Relaxed structures from a DFT study of Mo(CH3C(CH2)(CH3)N) adsorbed on Mo(321)

They can include metastable forms and reference structures, such as a clean host or a free molecule. Learned potentials proposed many of the starting structures, and made any amorphous part.

A slab (C4H8Mo67N), relaxed in rev-vdW-DF2 with the first 30 atoms held:
80
Lattice="9.9571 0 0 -1.9914 11.1768 0 0 0 25" pbc="T T F"
Mo 0 0 6
Mo 7.966 1.863 6
Mo 5.974 3.726 6
Mo 3.983 5.588 6
Mo 1.991 7.451 6
Mo 0 9.314 6
Mo 2.987 0.532 6.841
Mo 0.996 2.395 6.841
Mo 8.961 4.258 6.841
Mo 6.97 6.121 6.841
Mo 4.978 7.983 6.841
Mo 2.987 9.846 6.841
Mo 5.974 1.065 7.683
Mo 3.983 2.927 7.683
Mo 1.991 4.79 7.683
Mo 0 6.653 7.683
Mo 7.966 8.516 7.683
Mo 5.974 10.379 7.683
Mo 8.961 1.597 8.525
Mo 6.97 3.46 8.525
Mo 4.978 5.322 8.525
Mo 2.987 7.185 8.525
Mo 0.996 9.048 8.525
Mo -0.996 10.911 8.525
Mo 3.983 0.266 9.366
Mo 1.991 2.129 9.366
Mo 0 3.992 9.366
Mo 7.966 5.854 9.366
Mo 5.974 7.717 9.366
Mo 3.983 9.58 9.366
Mo 6.995 0.787 10.206
Mo 5.001 2.656 10.199
Mo 2.983 4.528 10.184
Mo 1.011 6.38 10.217
Mo -0.971 8.252 10.22
Mo 6.991 10.107 10.216
Mo 0.043 1.309 11.075
Mo 8.015 3.175 11.074
Mo 6.01 5.045 11.057
Mo 4.02 6.88 11.077
Mo 2.033 8.746 11.072
Mo 0.037 10.62 11.065
Mo 3.027 1.836 11.886
Mo 1.014 3.726 11.912
Mo -0.963 5.597 11.89
Mo 7.008 7.421 11.915
Mo 5.011 9.274 11.914
Mo 3.027 11.161 11.901
Mo 4.02 4.243 12.685
Mo 7.987 0.518 12.763
Mo 6.045 2.347 12.765
Mo 2.017 6.123 12.848
Mo 0.003 7.997 12.774
Mo 7.978 9.853 12.768
Mo 0.992 1.055 13.504
Mo 8.986 2.941 13.499
Mo 6.941 4.761 13.538
Mo 2.974 8.572 13.47
Mo 0.952 10.412 13.483
Mo 4.936 6.623 13.641
Mo 2.072 3.487 14.223
Mo 7.927 7.167 14.247
Mo 5.938 9.038 14.215
Mo 3.967 10.903 14.24
Mo 4.003 1.603 14.259
Mo -0.162 5.385 14.277
N 1.786 5.421 14.908
Mo 4.946 4.037 14.952
H 4.346 6.96 15.582
H 2.236 8.017 15.734
C 4.05 5.864 15.792
C 2.531 5.872 16.108
C 2.058 7.265 16.533
H 4.644 5.698 16.728
H 0.973 7.274 16.726
H 2.565 3.867 16.987
C 2.23 4.887 17.253
H 2.593 7.606 17.433
H 1.148 4.85 17.452
H 2.747 5.186 18.178

A slab (C4H8Mo67N), relaxed in rev-vdW-DF2 with the first 30 atoms held:
80
Lattice="9.9571 0 0 -1.9914 11.1768 0 0 0 25" pbc="T T F"
Mo 0 0 6
Mo 7.966 1.863 6
Mo 5.974 3.726 6
Mo 3.983 5.588 6
Mo 1.991 7.451 6
Mo 0 9.314 6
Mo 2.987 0.532 6.841
Mo 0.996 2.395 6.841
Mo 8.961 4.258 6.841
Mo 6.97 6.121 6.841
Mo 4.978 7.983 6.841
Mo 2.987 9.846 6.841
Mo 5.974 1.065 7.683
Mo 3.983 2.927 7.683
Mo 1.991 4.79 7.683
Mo 0 6.653 7.683
Mo 7.966 8.516 7.683
Mo 5.974 10.379 7.683
Mo 8.961 1.597 8.525
Mo 6.97 3.46 8.525
Mo 4.978 5.322 8.525
Mo 2.987 7.185 8.525
Mo 0.996 9.048 8.525
Mo -0.996 10.911 8.525
Mo 3.983 0.266 9.366
Mo 1.991 2.129 9.366
Mo 0 3.992 9.366
Mo 7.966 5.854 9.366
Mo 5.974 7.717 9.366
Mo 3.983 9.58 9.366
Mo 6.968 0.794 10.17
Mo 4.984 2.663 10.223
Mo 3.005 4.524 10.218
Mo 1.013 6.385 10.22
Mo -0.975 8.245 10.221
Mo 6.987 10.101 10.214
Mo 0.04 1.314 11.044
Mo 7.995 3.173 11.057
Mo 6.013 5.035 11.064
Mo 4.021 6.892 11.072
Mo 2.034 8.76 11.072
Mo 0.034 10.62 11.064
Mo 4.986 0.013 11.862
Mo 3.004 1.861 11.883
Mo 1.035 3.713 11.908
Mo -0.965 5.565 11.918
Mo 7.003 7.438 11.925
Mo 5.016 9.293 11.912
Mo 7.966 0.537 12.688
Mo 5.955 2.385 12.774
Mo 3.982 4.244 12.786
Mo 2.005 6.104 12.768
Mo 0.016 7.965 12.771
Mo 8.01 9.829 12.842
Mo 1.026 1.096 13.516
Mo 8.923 2.942 13.547
Mo 6.933 4.812 13.487
Mo 4.942 6.671 13.498
Mo 2.977 8.551 13.476
Mo 1.025 10.393 13.474
Mo 1.979 3.432 14.236
Mo -0.036 5.278 14.231
Mo 7.916 7.169 14.247
Mo 4.031 1.538 14.342
Mo 5.975 9.046 14.344
Mo 3.917 10.935 14.291
Mo 8.883 0.411 14.9
N 5.307 10.512 15.733
C 5.244 0.671 16.269
H 5.439 1.742 16.476
H 4.309 0.37 16.77
C 4.464 11.002 16.872
H 3.282 9.186 17.05
H 7.715 1.587 17.145
C 7.332 0.735 17.741
C 3.945 9.807 17.671
H 4.789 9.182 18.002
H 8.185 0.17 18.148
H 6.753 1.156 18.577
H 3.387 10.148 18.555

A slab (C4H8Mo67N), relaxed in rev-vdW-DF2 with the first 30 atoms held:
80
Lattice="9.9571 0 0 -1.9914 11.1768 0 0 0 25" pbc="T T F"
Mo 0 0 6
Mo 7.966 1.863 6
Mo 5.974 3.726 6
Mo 3.983 5.588 6
Mo 1.991 7.451 6
Mo 0 9.314 6
Mo 2.987 0.532 6.841
Mo 0.996 2.395 6.841
Mo 8.961 4.258 6.841
Mo 6.97 6.121 6.841
Mo 4.978 7.983 6.841
Mo 2.987 9.846 6.841
Mo 5.974 1.065 7.683
Mo 3.983 2.927 7.683
Mo 1.991 4.79 7.683
Mo 0 6.653 7.683
Mo 7.966 8.516 7.683
Mo 5.974 10.379 7.683
Mo 8.961 1.597 8.525
Mo 6.97 3.46 8.525
Mo 4.978 5.322 8.525
Mo 2.987 7.185 8.525
Mo 0.996 9.048 8.525
Mo -0.996 10.911 8.525
Mo 3.983 0.266 9.366
Mo 1.991 2.129 9.366
Mo 0 3.992 9.366
Mo 7.966 5.854 9.366
Mo 5.974 7.717 9.366
Mo 3.983 9.58 9.366
Mo 6.989 0.798 10.226
Mo 4.993 2.653 10.221
Mo 3.003 4.521 10.213
Mo 1.018 6.38 10.211
Mo -0.993 8.246 10.174
Mo 6.977 10.107 10.224
Mo 0.022 10.629 11.038
Mo 0.044 1.309 11.069
Mo 8.004 3.175 11.068
Mo 6.008 5.034 11.07
Mo 4.016 6.908 11.074
Mo 2.038 8.773 11.073
Mo 3.009 1.848 11.892
Mo 1.041 3.697 11.904
Mo -0.962 5.565 11.896
Mo 6.994 7.434 11.892
Mo 5.032 9.305 11.903
Mo 3.017 11.155 11.923
Mo -0.004 7.989 12.679
Mo 7.985 0.561 12.799
Mo 5.992 2.389 12.777
Mo 4.002 4.25 12.775
Mo 2.019 6.099 12.823
Mo 7.97 9.852 12.758
Mo 1.01 1.08 13.49
Mo 8.929 2.979 13.49
Mo 6.941 4.8 13.509
Mo 4.987 6.675 13.496
Mo 3.009 8.493 13.573
Mo 0.958 10.439 13.567
Mo 1.999 3.432 14.245
Mo 7.983 7.159 14.247
Mo 5.972 9.052 14.218
Mo 4.011 1.66 14.306
Mo -0.012 5.313 14.28
Mo 3.916 10.912 14.256
Mo 0.818 7.788 14.908
N 1.966 9.494 15.196
C 4.824 0.412 16.157
H 4.055 1.196 16.425
C 2.248 10.191 16.502
H 0.187 10.881 16.671
H 5.694 0.685 16.782
H 4.204 9.269 16.802
C 3.239 9.362 17.328
C 0.919 10.305 17.26
H 2.85 8.345 17.493
H 0.492 9.304 17.454
H 1.069 10.803 18.23
H 3.417 9.837 18.304

A slab (C4H8Mo67N), relaxed in rev-vdW-DF2 with the first 30 atoms held:
80
Lattice="9.9571 0 0 -1.9914 11.1768 0 0 0 25" pbc="T T F"
Mo 0 0 6
Mo 7.966 1.863 6
Mo 5.974 3.726 6
Mo 3.983 5.588 6
Mo 1.991 7.451 6
Mo 0 9.314 6
Mo 2.987 0.532 6.841
Mo 0.996 2.395 6.841
Mo 8.961 4.258 6.841
Mo 6.97 6.121 6.841
Mo 4.978 7.983 6.841
Mo 2.987 9.846 6.841
Mo 5.974 1.065 7.683
Mo 3.983 2.927 7.683
Mo 1.991 4.79 7.683
Mo 0 6.653 7.683
Mo 7.966 8.516 7.683
Mo 5.974 10.379 7.683
Mo 8.961 1.597 8.525
Mo 6.97 3.46 8.525
Mo 4.978 5.322 8.525
Mo 2.987 7.185 8.525
Mo 0.996 9.048 8.525
Mo -0.996 10.911 8.525
Mo 3.983 0.266 9.366
Mo 1.991 2.129 9.366
Mo 0 3.992 9.366
Mo 7.966 5.854 9.366
Mo 5.974 7.717 9.366
Mo 3.983 9.58 9.366
Mo 6.988 0.79 10.196
Mo 4.984 2.652 10.229
Mo 3.003 4.515 10.227
Mo 1.018 6.379 10.215
Mo -0.975 8.241 10.213
Mo 6.994 10.1 10.208
Mo 0.034 1.297 11.058
Mo 7.992 3.178 11.061
Mo 6.013 5.036 11.059
Mo 4.023 6.892 11.075
Mo 2.038 8.757 11.063
Mo 0.032 10.625 11.079
Mo 3.018 1.849 11.917
Mo 1.008 3.695 11.906
Mo -0.956 5.562 11.905
Mo 7.008 7.424 11.911
Mo 5.029 9.294 11.908
Mo 3.013 11.159 11.884
Mo 7.942 0.546 12.691
Mo 5.989 2.403 12.751
Mo 3.985 4.253 12.803
Mo 2.022 6.12 12.766
Mo 0.022 7.954 12.764
Mo 8.02 9.823 12.803
Mo 8.919 2.927 13.517
Mo 6.939 4.816 13.488
Mo 4.938 6.651 13.49
Mo 3.001 8.525 13.504
Mo 1.036 10.306 13.469
Mo 0.961 1.042 13.612
Mo 3.925 1.498 14.241
Mo -0.013 5.3 14.233
Mo 7.936 7.152 14.229
Mo 3.995 10.942 14.227
Mo 1.889 3.54 14.279
Mo 6.044 9.085 14.275
Mo 8.957 0.283 14.991
N 2.157 1.77 15.299
H 0.142 10.342 16.15
C 0.195 1.039 16.628
C 1.72 1.253 16.63
H -0.335 2.011 16.756
H 3.515 0.032 16.897
C 0.427 11.092 16.912
H 9.858 0.385 17.478
H 1.665 3.258 17.485
C 2.14 2.286 17.691
H 3.234 2.425 17.689
H 0.134 10.699 17.898
H 1.829 1.957 18.694

A slab (C4H8Mo67N), relaxed in rev-vdW-DF2 with the first 30 atoms held:
80
Lattice="9.9571 0 0 -1.9914 11.1768 0 0 0 25" pbc="T T F"
Mo 0 0 6
Mo 7.966 1.863 6
Mo 5.974 3.726 6
Mo 3.983 5.588 6
Mo 1.991 7.451 6
Mo 0 9.314 6
Mo 2.987 0.532 6.841
Mo 0.996 2.395 6.841
Mo 8.961 4.258 6.841
Mo 6.97 6.121 6.841
Mo 4.978 7.983 6.841
Mo 2.987 9.846 6.841
Mo 5.974 1.065 7.683
Mo 3.983 2.927 7.683
Mo 1.991 4.79 7.683
Mo 0 6.653 7.683
Mo 7.966 8.516 7.683
Mo 5.974 10.379 7.683
Mo 8.961 1.597 8.525
Mo 6.97 3.46 8.525
Mo 4.978 5.322 8.525
Mo 2.987 7.185 8.525
Mo 0.996 9.048 8.525
Mo -0.996 10.911 8.525
Mo 3.983 0.266 9.366
Mo 1.991 2.129 9.366
Mo 0 3.992 9.366
Mo 7.966 5.854 9.366
Mo 5.974 7.717 9.366
Mo 3.983 9.58 9.366
Mo 6.991 0.793 10.221
Mo 4.996 2.65 10.214
Mo 2.985 4.519 10.17
Mo 1.001 6.389 10.223
Mo -0.978 8.25 10.218
Mo 6.987 10.111 10.22
Mo 6.014 5.04 11.044
Mo 0.043 1.309 11.072
Mo 7.999 3.169 11.064
Mo 4.012 6.899 11.057
Mo 2.03 8.761 11.064
Mo 0.038 10.617 11.072
Mo 3.025 1.842 11.912
Mo 1.004 3.739 11.862
Mo -0.978 5.586 11.883
Mo 7.009 7.438 11.907
Mo 5.01 9.29 11.918
Mo 3.02 11.163 11.925
Mo 3.984 4.263 12.688
Mo 7.982 0.513 12.771
Mo 6.019 2.378 12.841
Mo 1.972 6.11 12.773
Mo 0 7.97 12.786
Mo 7.979 9.83 12.768
Mo 0.986 1.1 13.476
Mo 8.991 2.942 13.474
Mo 7.001 4.822 13.516
Mo 4.94 6.667 13.547
Mo 2.951 8.537 13.487
Mo 0.96 10.397 13.498
Mo 7.953 7.157 14.236
Mo 5.938 9.003 14.231
Mo 3.933 10.895 14.247
Mo 3.984 1.594 14.344
Mo 1.926 3.484 14.291
Mo 0.049 5.264 14.343
Mo 4.901 4.135 14.9
N 3.316 3.059 15.733
C 1.264 4.4 16.268
H 1.466 5.471 16.473
H 0.328 4.106 16.771
C 2.472 3.549 16.872
H 1.278 1.74 17.041
H 3.735 5.305 17.155
C 1.946 2.353 17.665
C 3.349 4.452 17.746
H 2.786 1.721 17.992
H 4.2 3.882 18.151
H 1.391 2.693 18.552
H 2.77 4.87 18.584
